Computed properties of MnCuZn6 (Fm-3m)

This crystal was derived from MnRhZn6 (Fm-3m; itself a constructed crystal) by replacing Rh by Cu.

Method
r2SCAN: meta-GGA DFT (VASP), gave the structure
PBEsol: plane-wave DFT (VASP), relaxed for itself
MACE-MPA-0: machine-learned potential, relaxed for itself

Computing times, on virtual CPUs of a shared Intel Xeon server
Method | k-points | One run
r2SCAN (VASP) | 9×9×9 | not given
r2SCAN (GPAW) | 9×9×9 | 5.2 min on 8 CPUs
PBEsol (VASP) | 9×9×9 | not given
MS-B86bl (VASP) | 9×9×9 | not given
MACE-MPA-0 | n/a | under 1 s on 1 CPU
PBEsol+DMFT (w2dynamics) | 14×14×14 | not given
One run is the wall time to compute the 8-atom cell from scratch, at fixed geometry with those k-points, plus any analysis of its bands, orbitals and charges, which differs between methods. DMFT's k-points and times are for primitive cells, which can have fewer atoms, and one run covers its bands and all the iterations of its loop.

r2SCAN tends to overstate a metal's moments. The formation energy's elemental references include antiferromagnetic fcc Mn. The density of states is a broadened average over interpolated bands, and can be 20% or more from the value at the Fermi level itself. Bulk MnCuZn6 was computed with parallel spins. At its relaxed geometry under PBEsol, one antiparallel start ends about 120 meV per magnetic atom lower, so the moment, gap and stability given are not the ground state's. That test may not hold for r2SCAN, which finds much larger moments.

Structure
data_MnCuZn6
_symmetry_space_group_name_H-M 'Fm-3m'
_symmetry_Int_Tables_number 225
_cell_length_a 7.574
_cell_length_b 7.574
_cell_length_c 7.574
_cell_angle_alpha 90
_cell_angle_beta 90
_cell_angle_gamma 90
loop_
_atom_site_label
_atom_site_fract_x
_atom_site_fract_y
_atom_site_fract_z
Mn1 0 0 0
Zn1 0 0.25 0.25
Cu1 0 0 0.5

Stability
At 0 K, MACE-MPA-0 finds no imaginary vibration in a supercell of 64 atoms.

Properties
Property | r2SCAN | PBEsol | MACE-MPA-0
Formation energy (eV/atom) | −0.054 | −0.022 | −0.029
Spin moment per atom (μB) | 0.38 | 0.25 | n/a
Volume per atom (Å³) | 13.58 | 13.05 | 13.91
Bulk modulus (GPa) | n/a | n/a | 89
Density of states at E_F (states/eV per atom) | 0.38 | 0.41 | n/a

It has no band gap in r2SCAN, and the states at the Fermi level are mainly Mn d and Zn p. Dynamical mean-field theory (PBEsol+DMFT in w2dynamics; U = 6 eV and J = 0.76 eV on Mn d) describes the paramagnet at 600 K. Such results depend on U and J. The paramagnet is a bad metal, in which d electrons of Mn scatter too strongly to form quasiparticles, so it has no mass enhancement. It has unscreened d moments of up to 2.3 μB.